Relaxed crystal structures

Ba6SbP3 (P21/m), relaxed in r2SCAN+rVV10:
{"group": "P2_1/m", "cell": {"a": 12.9, "b": 4.836, "c": 13.345, "beta": 107.23}, "sites": [["Ba", "2e", 0.0307, 0.25, 0.398], ["Ba", "2e", 0.103, 0.25, 0.9432], ["Ba", "2e", 0.3789, 0.25, 0.5447], ["Ba", "2e", 0.58, 0.25, 0.9104], ["Ba", "2e", 0.6998, 0.25, 0.242], ["Ba", "2e", 0.7778, 0.25, 0.7271], ["Sb", "2e", 0.4408, 0.25, 0.3008], ["P", "2e", 0.0466, 0.25, 0.1693], ["P", "2e", 0.3376, 0.25, 0.912], ["P", "2e", 0.816, 0.25, 0.4945]]}

Ba6SbP3 (I-42d), relaxed in r2SCAN+rVV10:
{"group": "I-42d", "cell": {"a": 9.947, "c": 29.945}, "sites": [["Ba", "16e", 0.0846, 0.833, 0.2304], ["Ba", "16e", 0.0653, 0.8226, 0.5626], ["Ba", "16e", 0.0713, 0.8222, 0.8885], ["Sb", "8c", 0, 0, 0.3341], ["P", "8d", 0.8808, 0.25, 0.125], ["P", "16e", 0.8651, 0.2611, 0.4613]]}

Ba2CaP2 (P21/c), relaxed in r2SCAN+rVV10:
{"group": "P2_1/c", "cell": {"a": 9.844, "b": 8.286, "c": 8.182, "beta": 97.67}, "sites": [["Ba", "4e", 0.0726, 0.2264, 0.0342], ["Ba", "4e", 0.3221, 0.6577, 0.943], ["Ca", "4e", 0.3758, 0.0934, 0.8509], ["P", "4e", 0.127, 0.5631, 0.2392], ["P", "4e", 0.4063, 0.1124, 0.1996]]}

Ba2CaP2 (Cmcm), relaxed in r2SCAN+rVV10:
{"group": "Cmcm", "cell": {"a": 4.527, "b": 14.655, "c": 9.952}, "sites": [["Ba", "8f", 0, 0.3552, 0.0616], ["Ca", "4c", 0, 0.0948, 0.25], ["P", "4a", 0, 0, 0], ["P", "4c", 0, 0.7239, 0.25]]}

Ba3P2 (Pnma), no spin, relaxed in r2SCAN+rVV10:
{"group": "Pnma", "cell": {"a": 12.716, "b": 4.638, "c": 11.804}, "sites": [["Ba", "4c", 0.0442, 0.25, 0.873], ["Ba", "4c", 0.8847, 0.25, 0.5462], ["Ba", "4c", 0.2316, 0.25, 0.1987], ["P", "4c", 0.9974, 0.25, 0.308], ["P", "4c", 0.305, 0.25, 0.5093]]}
